Relaxed structures from a DFT study of a regular O atom (as a self-trapping site) near the interface of amorphous HfO2 on amorphous In3GaZn2O8

They can include metastable forms and reference structures, such as a clean host or a free molecule. Learned potentials proposed many of the starting structures, and made any amorphous part.

A periodic cell (Ga10Hf40In30O160Zn20), relaxed in r2SCAN:
260
Lattice="11 0 0 0 11 0 0 0 26.6804" pbc="T T T"
O 4.391 5.83 0.316
In 1.744 9.305 0.288
O 5.162 0.051 0.489
O 3.497 8.313 0.718
Ga 0.846 4.122 0.751
In 9.649 1.859 0.936
O 10.533 5.44 0.94
Zn 5.116 1.902 1.088
O 0.412 7.841 1.16
O 7.048 5.315 1.379
Zn 6.924 7.393 1.359
O 7.448 9.757 1.455
O 8.858 7.387 1.621
In 9.629 9.427 1.795
O 0.605 2.648 1.919
In 4.919 9.537 1.932
O 0.717 10.267 1.92
In 1.912 0.998 1.98
O 1.968 5.1 1.973
In 3.676 6.556 2.105
In 8.898 5.293 2.346
Zn 7.251 0.444 2.378
O 3.608 2.186 2.425
Zn 5.938 4.14 2.378
Ga 0.748 6.489 2.421
O 9.261 0.45 2.48
O 6.462 2.295 2.514
O 5.426 7.634 2.736
O 9.166 3.23 2.759
O 3.161 10.431 2.905
Zn 3.05 3.839 3.273
O 2.137 7.378 3.299
O 4.632 5.045 3.425
O 5.788 10.716 3.561
O 10.524 5.944 3.681
In 1.557 9.29 3.698
Zn 4.248 0.873 3.836
O 10.273 9.115 3.892
Zn 7.78 2.487 3.973
In 0.007 3.404 3.988
O 7.894 5.627 4.237
O 0.699 1.298 4.276
In 9.955 0.148 4.516
In 5.781 6.579 4.642
In 9.245 7.397 4.658
O 1.874 3.973 4.766
O 8.005 0.7 4.926
O 7.286 8.096 4.887
In 6.636 9.94 5.333
O 3.491 1.335 5.493
O 9.78 3.645 5.637
O 7.043 3.101 5.68
O 3.841 6.908 5.665
O 1.854 9.315 5.758
Ga 8.077 4.66 5.857
In 1.534 1.151 6.239
In 2.603 5.271 6.218
O 4.746 9.699 6.347
O 6.304 5.511 6.355
O 10.654 0.03 6.521
Ga 3.352 8.46 6.518
O 9.896 7.925 6.555
Ga 4.25 0.403 6.905
In 7.62 1.43 6.942
Zn 5.485 3.584 6.861
Zn 0.317 9.16 6.97
O 7.472 10.356 7.206
O 5.561 1.563 7.414
O 3.811 4.221 7.493
O 8.806 5.299 7.455
O 0.998 5.513 7.466
In 10.559 3.96 7.668
O 2.723 0.291 7.902
O 0.836 2.243 7.927
Ga 9.123 7.043 7.931
O 9.062 2.304 8.088
Zn 6.335 6.048 8.166
O 2.82 8.07 8.249
In 10.289 0.55 8.563
O 7.511 7.543 8.738
O 6.319 4.06 8.796
O 0.481 9.735 8.86
Zn 1.445 6.698 8.966
In 7.011 9.662 9.088
O 10.382 6.994 9.284
Zn 5.406 1.29 9.422
Zn 2.112 1.911 9.356
In 4.296 4.428 9.547
In 2.625 9.774 9.505
O 4.963 10.357 9.584
O 7.271 1.171 9.725
O 9.036 9.997 9.735
In 7.994 3.323 9.758
O 10.025 4.207 9.8
O 5.248 6.403 9.815
O 3.968 2.412 9.888
O 2.626 5.604 10.224
Ga 10.487 8.763 10.248
O 10.407 1.166 10.521
O 2.291 0.421 10.739
O 1.305 7.966 10.7
Ga 9.773 5.87 10.774
In 6.982 7.033 10.989
In 3.727 7.159 11.093
O 1.628 2.918 11.189
O 7.974 5.221 11.164
O 6.641 9.069 11.165
In 8.512 0.521 11.271
O 9.131 7.617 11.337
In 10.582 2.994 11.594
O 3.518 9.122 11.553
Ga 5.131 10.085 11.557
Zn 0.736 0.334 11.836
O 8.474 2.656 11.779
In 3.539 1.877 11.932
O 4.036 4.032 12.094
In 2.006 4.747 12.097
O 10.771 9.645 12.071
O 5.413 0.851 12.239
O 10.839 5.203 12.176
O 5.364 6.737 12.533
In 1.301 8.288 12.773
Zn 8.033 4.181 12.904
In 9.099 8.74 13.109
O 8.065 10.662 13.081
O 10.778 1.446 13.152
O 2.552 6.539 13.18
Ga 4.95 5.078 13.258
O 2.594 0.941 13.575
O 5.169 9.787 13.628
O 6.389 4.117 13.817
O 1.186 3.864 13.933
O 10.678 7.452 13.88
Zn 5.83 7.994 14.006
O 7.689 7.679 14.12
Hf 6.324 0.36 14.211
Zn 3.346 10.287 14.307
O 9.177 4.535 14.428
Hf 10.942 5.532 14.372
O 2.202 8.72 14.643
Zn 9.732 0.665 14.69
Hf 1.141 1.974 14.668
O 4.282 5.261 14.995
O 5.202 1.913 15.086
Hf 3.08 6.948 15.342
O 8.023 0.453 15.434
O 0.425 10.881 15.387
Zn 8.258 6.702 15.623
O 10.42 2.391 15.679
O 4.849 7.913 15.697
Hf 5.799 3.903 15.773
O 1.459 5.813 15.831
O 5.752 10.648 16.093
O 2.457 2.358 16.181
O 9.975 5.932 16.256
O 3.051 10.652 16.274
O 7.452 2.82 16.42
Hf 9.247 3.833 16.46
O 6.9 5.45 16.451
Hf 4.249 1.157 16.745
Hf 1.305 9.69 16.7
O 7.619 7.927 17.098
O 2.385 7.778 17.224
Hf 5.777 8.889 17.208
Hf 7.772 0.936 17.343
O 4.618 3.486 17.367
O 10.739 8.262 17.423
O 0.111 4.114 17.597
Hf 0.618 6.396 17.643
O 9.444 10.674 17.691
Hf 1.978 3.325 17.86
O 5.818 1.217 18.157
O 9.248 2.095 18.217
O 8.639 4.657 18.25
Hf 7.057 5.968 18.427
Hf 9 8.8 18.389
O 5.299 7.307 18.472
O 4.487 9.835 18.53
O 7.189 10.048 18.527
O 1.252 10.665 18.486
O 3.303 1.865 18.613
O 2.173 5.144 18.741
O 0.876 2.16 19.115
Hf 10.463 0.571 19.236
Hf 5.143 2.856 19.32
Hf 10.047 3.674 19.471
O 6.213 4.588 19.549
O 10.682 5.88 19.526
O 8.314 7.151 19.527
Hf 3.666 8.148 19.483
O 1.562 7.731 19.8
O 9.991 9.493 20.038
Hf 5.909 10.76 20.031
Hf 2.443 0.724 20.109
O 6.781 2.101 20.242
O 4.45 1.067 20.663
O 9.805 1.935 20.676
Hf 1.529 5.782 20.66
O 3.673 6.481 20.669
O 8.693 4.44 20.83
O 2.704 9.774 20.775
O 5.053 9.054 20.928
O 0.613 0.226 21.037
O 0.436 4.009 21.085
O 4.677 3.654 21.245
Hf 9.316 6.319 21.197
Hf 0.705 9.097 21.217
O 7.293 10.631 21.408
Hf 6.994 3.607 21.524
O 2.303 2.021 21.719
O 0.124 7.005 21.888
O 8.101 7.657 22.094
Hf 0.213 2.156 22.155
O 6.427 5.432 22.328
Hf 4.406 5.615 22.352
O 2.252 5.649 22.556
Hf 3.879 9.229 22.621
Hf 4.128 2.177 22.671
Hf 8.257 9.553 22.664
O 1.964 8.601 22.849
O 10.284 9.42 22.821
O 4.228 0.117 23.114
O 6.3 2.423 23.078
O 8.974 5.503 23.141
O 9.23 2.523 23.296
O 4.711 7.457 23.293
O 4.062 4.077 23.65
O 0.668 0.699 23.749
O 0.617 3.312 23.843
Hf 7.357 6.647 23.828
Hf 1.358 6.897 23.851
O 8.674 10.919 24.236
O 7.289 8.703 24.251
Hf 7.659 1.775 24.5
Hf 9.817 4.184 24.462
O 3.274 1.891 24.607
Hf 10.559 10.276 24.712
O 6.189 0.305 24.864
O 5.777 5.864 24.946
O 10.962 5.943 24.947
O 3.768 9.283 24.865
O 2.835 6.338 25.053
Hf 4.196 0.185 25.282
Hf 1.232 1.935 25.287
O 8.05 3.589 25.309
O 0.624 8.531 25.267
Hf 3.872 4.376 25.629
O 8.392 6.374 25.571
Hf 4.519 7.454 25.589
Hf 7.324 10.015 26.062
O 10.91 0.597 26.22
O 10.62 3.17 26.193
Zn 6.813 4.726 26.241
O 9.32 9.203 26.228
O 2.209 3.543 26.329
O 5.308 3.26 26.438
Hf 10.056 7.147 26.377
O 2.453 0.354 26.542
O 8.013 1.059 26.523
O 6.065 8.377 26.553

A periodic cell (Ga10Hf40In30O160Zn20), relaxed in r2SCAN:
260
Lattice="11 0 0 0 11 0 0 0 26.6804" pbc="T T T"
In 1.719 9.271 0.241
O 4.419 5.687 0.298
O 5.065 0.046 0.522
Ga 0.879 4.102 0.746
O 3.462 8.255 0.687
O 10.551 5.41 0.933
In 9.662 1.837 0.954
Zn 5.102 1.926 1.058
O 0.404 7.817 1.137
O 7.032 5.312 1.433
Zn 6.927 7.409 1.426
O 7.446 9.675 1.458
O 8.869 7.352 1.61
In 9.63 9.399 1.774
O 0.605 2.629 1.917
In 4.868 9.503 1.92
O 0.716 10.243 1.889
In 1.905 0.976 2
O 1.974 5.066 1.989
In 3.683 6.501 2.051
Zn 7.228 0.431 2.253
In 8.909 5.273 2.338
O 3.6 2.183 2.406
Ga 0.752 6.47 2.404
O 9.246 0.416 2.478
O 6.438 2.29 2.507
Zn 5.954 4.14 2.463
O 5.388 7.616 2.75
O 9.161 3.206 2.765
O 3.145 10.422 2.921
Zn 3.046 3.816 3.297
O 2.15 7.351 3.272
O 4.617 5.034 3.464
O 5.801 10.707 3.521
O 10.535 5.924 3.676
In 1.555 9.253 3.687
Zn 4.274 0.87 3.808
O 10.282 9.097 3.882
Zn 7.765 2.437 3.962
In 0.003 3.405 3.985
O 7.902 5.627 4.238
O 0.696 1.292 4.261
In 9.957 0.131 4.506
In 5.764 6.588 4.652
In 9.246 7.386 4.653
O 1.871 3.939 4.798
O 8.016 0.695 4.944
O 7.285 8.097 4.878
In 6.641 9.949 5.308
O 3.503 1.344 5.464
O 9.794 3.659 5.646
O 7.049 3.101 5.672
O 3.84 6.913 5.688
O 1.85 9.298 5.753
Ga 8.085 4.658 5.852
In 1.543 1.189 6.222
In 2.605 5.273 6.218
O 4.746 9.713 6.331
O 6.308 5.514 6.359
O 10.667 0.052 6.516
O 9.895 7.942 6.548
Ga 3.353 8.473 6.524
Ga 4.257 0.42 6.881
Zn 5.493 3.599 6.857
In 7.624 1.436 6.95
Zn 0.318 9.179 6.965
O 7.453 10.362 7.204
O 5.56 1.579 7.416
O 3.814 4.225 7.498
O 8.807 5.318 7.453
O 1.011 5.535 7.48
In 10.568 3.985 7.668
O 2.734 0.321 7.89
O 0.848 2.267 7.929
Ga 9.13 7.062 7.93
O 9.066 2.326 8.092
Zn 6.358 6.067 8.168
O 2.841 8.095 8.268
In 10.31 0.58 8.558
O 7.523 7.564 8.748
O 6.326 4.084 8.8
O 0.495 9.761 8.859
Zn 1.458 6.726 8.976
In 7.017 9.687 9.094
O 10.391 7.023 9.282
Zn 5.398 1.308 9.419
Zn 2.132 1.942 9.355
In 4.305 4.457 9.545
In 2.639 9.81 9.501
O 4.955 10.376 9.602
O 7.267 1.193 9.72
O 9.047 10.028 9.738
In 8.002 3.353 9.754
O 10.034 4.244 9.802
O 5.269 6.426 9.826
O 3.978 2.444 9.909
O 2.645 5.634 10.243
Ga 10.505 8.793 10.25
O 10.418 1.204 10.516
O 2.305 0.454 10.744
O 1.306 7.985 10.711
Ga 9.792 5.91 10.78
In 7.001 7.07 11
In 3.753 7.191 11.091
O 1.642 2.953 11.214
O 7.993 5.26 11.176
O 6.648 9.105 11.175
In 8.518 0.56 11.26
O 9.152 7.658 11.34
In 10.59 3.037 11.581
O 3.511 9.145 11.578
Ga 5.129 10.114 11.573
Zn 0.746 0.384 11.835
O 8.48 2.693 11.773
In 3.547 1.908 11.955
O 4.045 4.061 12.125
In 2.025 4.785 12.12
O 10.8 9.69 12.075
O 10.867 5.248 12.182
O 5.42 0.878 12.251
O 5.384 6.768 12.553
In 1.338 8.343 12.781
Zn 8.046 4.215 12.909
O 10.782 1.501 13.145
In 9.123 8.796 13.101
O 8.097 10.723 13.09
O 2.57 6.587 13.218
Ga 4.987 5.102 13.269
O 2.595 0.986 13.611
O 5.167 9.816 13.633
O 6.405 4.12 13.84
O 10.699 7.519 13.886
O 1.204 3.929 13.977
Zn 5.837 8.033 14.038
O 7.704 7.749 14.108
Hf 6.332 0.382 14.23
O 9.198 4.616 14.413
Hf 10.971 5.604 14.382
Zn 3.366 10.337 14.357
Zn 9.703 0.714 14.654
Hf 1.114 2.027 14.683
O 2.201 8.76 14.702
O 4.319 5.3 15.01
O 5.226 1.943 15.081
Hf 3.136 6.975 15.348
O 0.432 10.944 15.367
O 8.024 0.457 15.459
Zn 8.289 6.766 15.589
O 10.358 2.42 15.672
O 4.872 7.971 15.735
Hf 5.814 3.912 15.797
O 1.475 5.927 15.857
O 5.738 10.656 16.095
O 2.389 2.325 16.231
O 9.985 5.976 16.269
O 3.085 10.647 16.337
O 7.476 2.84 16.448
Hf 9.238 3.912 16.439
O 6.999 5.449 16.38
Hf 1.294 9.725 16.636
Hf 4.27 1.208 16.757
O 7.629 7.973 17.099
O 4.511 3.439 17.305
O 2.49 7.806 17.32
Hf 5.815 8.962 17.28
Hf 7.814 0.971 17.369
O 10.796 8.264 17.396
O 0.151 4.126 17.563
O 9.546 10.667 17.647
Hf 0.613 6.373 17.688
Hf 2.038 3.309 17.916
O 5.838 1.248 18.102
O 9.26 2.042 18.349
O 8.664 4.651 18.263
Hf 7.08 6.022 18.354
O 5.283 7.317 18.4
Hf 9.063 8.805 18.375
O 1.351 10.639 18.473
O 7.286 10.106 18.578
O 3.333 1.827 18.666
O 2.167 5.192 18.737
O 4.613 9.791 18.775
O 0.856 2.165 19.118
Hf 10.565 0.504 19.218
O 6.015 4.707 19.228
Hf 3.477 8.051 19.207
Hf 5.178 2.957 19.34
Hf 10.126 3.667 19.446
O 8.343 7.157 19.527
O 10.643 5.793 19.563
O 1.409 7.71 19.766
O 10.036 9.525 19.991
Hf 2.632 0.533 20.102
O 6.827 2.073 20.092
Hf 6.164 10.929 20.158
O 3.653 6.63 20.608
O 4.578 1.037 20.72
Hf 1.518 5.778 20.696
O 9.89 1.859 20.816
O 2.974 9.574 20.753
O 8.705 4.189 20.863
O 0.781 0.113 20.999
O 4.365 3.683 21.079
O 0.541 3.962 21.064
Hf 9.219 6.188 21.206
Hf 0.65 9.021 21.289
O 7.811 0.221 21.42
Hf 8.014 2.393 21.638
O 5.864 9.52 21.62
O 2.415 1.901 21.672
O 0.06 6.943 21.896
Hf 0.496 2.112 22.132
Hf 4.544 5.539 22.127
O 8.213 7.69 22.121
O 6.475 5.645 22.195
O 2.304 5.648 22.537
Hf 4.256 2.211 22.636
Hf 3.998 9.208 22.643
Hf 7.975 9.595 22.635
O 1.955 8.594 22.841
O 10.114 9.475 22.763
O 6.389 2.237 23
O 8.968 5.411 23.13
O 4.109 0.138 23.157
O 4.628 7.39 23.304
O 9.076 2.441 23.433
O 4.23 4.094 23.567
O 0.679 0.659 23.737
O 0.555 3.259 23.811
Hf 7.345 6.601 23.758
Hf 1.415 6.863 23.843
O 7.17 8.648 24.269
O 8.527 10.885 24.293
Hf 9.778 4.198 24.529
O 3.283 1.982 24.585
Hf 10.459 10.249 24.645
Hf 7.517 1.769 24.744
O 6.113 0.253 24.927
O 5.816 5.846 24.948
O 10.995 5.9 24.931
O 3.789 9.259 24.85
O 2.824 6.275 25.101
O 0.573 8.523 25.228
Hf 4.121 0.198 25.272
Hf 1.199 1.9 25.302
O 8.083 3.566 25.483
Hf 3.911 4.272 25.545
O 8.443 6.26 25.537
Hf 4.517 7.384 25.536
Hf 7.273 9.907 26.063
O 10.819 0.575 26.173
O 5.399 3.104 26.241
O 10.647 3.138 26.201
O 9.276 9.143 26.196
O 2.218 3.513 26.311
Zn 6.817 4.788 26.281
Hf 10.059 7.114 26.345
O 2.38 0.359 26.499
O 6.015 8.322 26.601
O 7.934 0.997 26.663

A periodic cell (Ga10Hf40In30O160Zn20), relaxed in HSE06:
260
Lattice="11 0 0 0 11 0 0 0 26.6804" pbc="T T T"
In 1.711 9.266 0.243
O 4.406 5.74 0.292
O 5.037 0.069 0.543
O 3.464 8.288 0.682
Ga 0.868 4.096 0.757
O 10.55 5.412 0.939
In 9.678 1.823 0.956
Zn 5.094 1.937 1.09
O 0.406 7.82 1.129
O 7.059 5.322 1.427
Zn 6.923 7.413 1.418
O 7.459 9.694 1.446
O 8.871 7.369 1.588
In 9.627 9.408 1.774
In 1.929 0.965 1.945
O 0.621 2.604 1.915
In 4.857 9.52 1.922
O 0.714 10.247 1.885
O 1.97 5.083 1.974
In 3.682 6.528 2.046
Zn 7.223 0.431 2.271
O 3.587 2.18 2.432
Zn 5.966 4.159 2.445
In 8.921 5.288 2.351
Ga 0.751 6.478 2.399
O 9.247 0.424 2.483
O 6.458 2.306 2.514
O 5.382 7.638 2.745
O 9.193 3.225 2.779
O 3.126 10.424 2.914
O 2.149 7.377 3.243
Zn 3.044 3.843 3.277
O 4.624 5.058 3.436
O 5.782 10.71 3.532
O 10.518 5.989 3.666
In 1.542 9.261 3.676
Zn 4.234 0.856 3.832
O 10.267 9.115 3.878
Zn 7.783 2.446 3.966
In 0.011 3.374 4.007
O 7.909 5.641 4.241
O 0.656 1.304 4.32
In 9.943 0.129 4.517
In 5.753 6.595 4.65
In 9.232 7.407 4.653
O 1.861 3.998 4.765
O 8.009 0.687 4.948
O 7.27 8.106 4.872
In 6.621 9.947 5.311
O 3.463 1.313 5.494
O 7.07 3.106 5.68
O 9.808 3.69 5.651
O 3.82 6.91 5.685
O 1.832 9.299 5.736
Ga 8.093 4.668 5.849
In 2.592 5.271 6.224
In 1.52 1.126 6.255
O 6.31 5.524 6.344
O 4.728 9.711 6.323
O 10.64 0.025 6.534
O 9.887 7.916 6.548
Ga 3.334 8.474 6.512
Ga 4.249 0.41 6.903
In 7.613 1.433 6.945
Zn 5.506 3.606 6.861
Zn 0.303 9.164 6.97
O 7.414 10.37 7.206
O 5.553 1.581 7.405
O 3.828 4.255 7.489
O 8.799 5.303 7.462
O 1.019 5.499 7.504
In 10.564 3.965 7.669
O 2.73 0.292 7.913
O 0.838 2.241 7.931
Ga 9.134 7.039 7.935
O 9.062 2.302 8.08
Zn 6.364 6.054 8.164
O 2.805 8.106 8.249
In 10.292 0.568 8.568
O 7.525 7.556 8.741
O 6.327 4.084 8.808
O 0.471 9.754 8.871
Zn 1.463 6.714 8.991
In 7.019 9.665 9.089
O 10.385 7.011 9.29
Zn 5.403 1.318 9.416
Zn 2.129 1.923 9.365
In 4.299 4.458 9.527
In 2.615 9.786 9.516
O 4.996 10.386 9.587
O 7.27 1.246 9.744
In 8.006 3.35 9.748
O 9.026 10.035 9.745
O 10.021 4.23 9.797
O 5.264 6.41 9.833
O 3.975 2.457 9.912
O 2.66 5.633 10.265
Ga 10.491 8.788 10.258
O 10.406 1.192 10.52
O 1.289 7.991 10.721
O 2.307 0.438 10.751
Ga 9.788 5.899 10.782
In 6.995 7.052 10.984
In 3.775 7.162 11.133
O 1.634 2.945 11.215
O 7.996 5.264 11.177
O 6.637 9.071 11.162
In 8.505 0.576 11.259
O 9.146 7.654 11.335
O 3.536 9.123 11.52
Ga 5.137 10.107 11.548
In 10.592 3.026 11.569
Zn 0.736 0.375 11.837
O 8.498 2.703 11.772
In 3.545 1.899 11.948
In 2.025 4.767 12.123
O 10.793 9.677 12.088
O 5.405 0.864 12.244
O 4.025 4.04 12.161
O 10.87 5.233 12.174
O 5.397 6.739 12.562
In 1.306 8.305 12.783
Zn 8.036 4.207 12.912
O 10.791 1.506 13.15
In 9.108 8.793 13.082
O 8.079 10.716 13.066
O 2.585 6.584 13.2
Ga 4.975 5.084 13.286
O 2.602 0.993 13.606
O 5.159 9.814 13.624
O 6.398 4.109 13.848
O 10.679 7.497 13.871
O 1.21 3.934 13.978
Zn 5.842 8.034 14.03
O 7.712 7.791 14.138
Hf 6.332 0.37 14.222
Zn 3.357 10.332 14.349
O 9.192 4.618 14.418
Hf 10.964 5.589 14.378
Zn 9.717 0.735 14.676
Hf 1.126 2.026 14.677
O 2.19 8.752 14.685
O 4.324 5.302 15.026
O 5.237 1.932 15.089
Hf 3.137 6.98 15.348
O 8.025 0.465 15.445
O 0.446 10.956 15.382
Zn 8.29 6.768 15.593
O 10.372 2.437 15.668
O 4.87 7.971 15.732
Hf 5.82 3.904 15.805
O 1.472 5.937 15.846
O 5.752 10.652 16.097
O 2.393 2.318 16.234
O 9.991 5.969 16.266
O 3.093 10.64 16.333
Hf 9.236 3.912 16.444
O 7.011 5.438 16.386
O 7.48 2.835 16.455
Hf 1.304 9.728 16.641
Hf 4.275 1.206 16.758
O 7.63 7.962 17.116
O 4.514 3.418 17.303
O 2.494 7.805 17.317
Hf 5.816 8.956 17.281
Hf 7.811 0.963 17.361
O 10.798 8.261 17.399
O 0.154 4.126 17.565
Hf 0.612 6.365 17.678
O 9.537 10.665 17.652
Hf 2.036 3.303 17.912
O 5.839 1.24 18.107
O 9.262 2.038 18.344
O 8.677 4.654 18.264
Hf 7.086 6.019 18.356
O 5.288 7.311 18.4
Hf 9.066 8.803 18.379
O 1.35 10.644 18.472
O 7.284 10.101 18.579
O 3.334 1.831 18.671
O 2.164 5.187 18.728
O 4.62 9.775 18.777
O 0.857 2.164 19.116
Hf 10.565 0.506 19.217
O 6.018 4.69 19.203
Hf 3.483 8.042 19.21
Hf 5.178 2.948 19.344
Hf 10.132 3.666 19.444
O 8.351 7.152 19.529
O 10.654 5.792 19.565
O 1.423 7.708 19.768
O 10.047 9.527 19.986
Hf 2.63 0.541 20.107
O 6.823 2.059 20.096
Hf 6.164 10.927 20.159
O 3.654 6.616 20.603
O 4.575 1.034 20.719
Hf 1.525 5.778 20.69
O 9.895 1.863 20.809
O 2.975 9.578 20.752
O 8.711 4.187 20.856
O 0.782 0.119 20.993
O 4.383 3.681 21.09
O 0.545 3.961 21.059
Hf 9.232 6.184 21.202
Hf 0.658 9.023 21.283
O 7.817 0.215 21.412
Hf 8.02 2.39 21.63
O 5.87 9.524 21.625
O 2.418 1.901 21.679
O 0.074 6.946 21.89
Hf 0.495 2.119 22.132
Hf 4.54 5.541 22.144
O 8.226 7.683 22.12
O 6.469 5.654 22.209
O 2.306 5.649 22.534
Hf 4.262 2.213 22.641
Hf 4.003 9.22 22.648
Hf 7.986 9.588 22.625
O 1.958 8.601 22.838
O 10.125 9.473 22.76
O 6.405 2.227 22.999
O 8.979 5.408 23.116
O 4.129 0.149 23.166
O 4.617 7.4 23.298
O 9.091 2.442 23.417
O 4.239 4.091 23.583
O 0.679 0.669 23.732
O 0.548 3.262 23.814
Hf 7.358 6.598 23.756
Hf 1.418 6.869 23.834
O 7.19 8.645 24.263
O 8.537 10.874 24.28
Hf 9.773 4.215 24.535
O 3.284 1.978 24.595
Hf 10.473 10.249 24.637
Hf 7.551 1.753 24.724
O 3.801 9.272 24.839
O 0.005 5.909 24.93
O 6.125 0.266 24.954
O 5.824 5.873 24.955
O 2.832 6.287 25.088
O 0.586 8.533 25.228
Hf 4.128 0.203 25.28
Hf 1.196 1.912 25.293
O 8.064 3.563 25.446
O 8.47 6.233 25.518
Hf 4.524 7.404 25.536
Hf 3.887 4.308 25.555
Hf 7.298 9.91 26.056
O 10.827 0.58 26.159
O 10.633 3.139 26.209
O 9.294 9.146 26.189
O 5.351 3.177 26.324
O 2.201 3.524 26.306
Zn 6.81 4.777 26.278
Hf 10.061 7.116 26.351
O 2.374 0.349 26.494
O 7.967 1.002 26.644
O 6.022 8.347 26.594
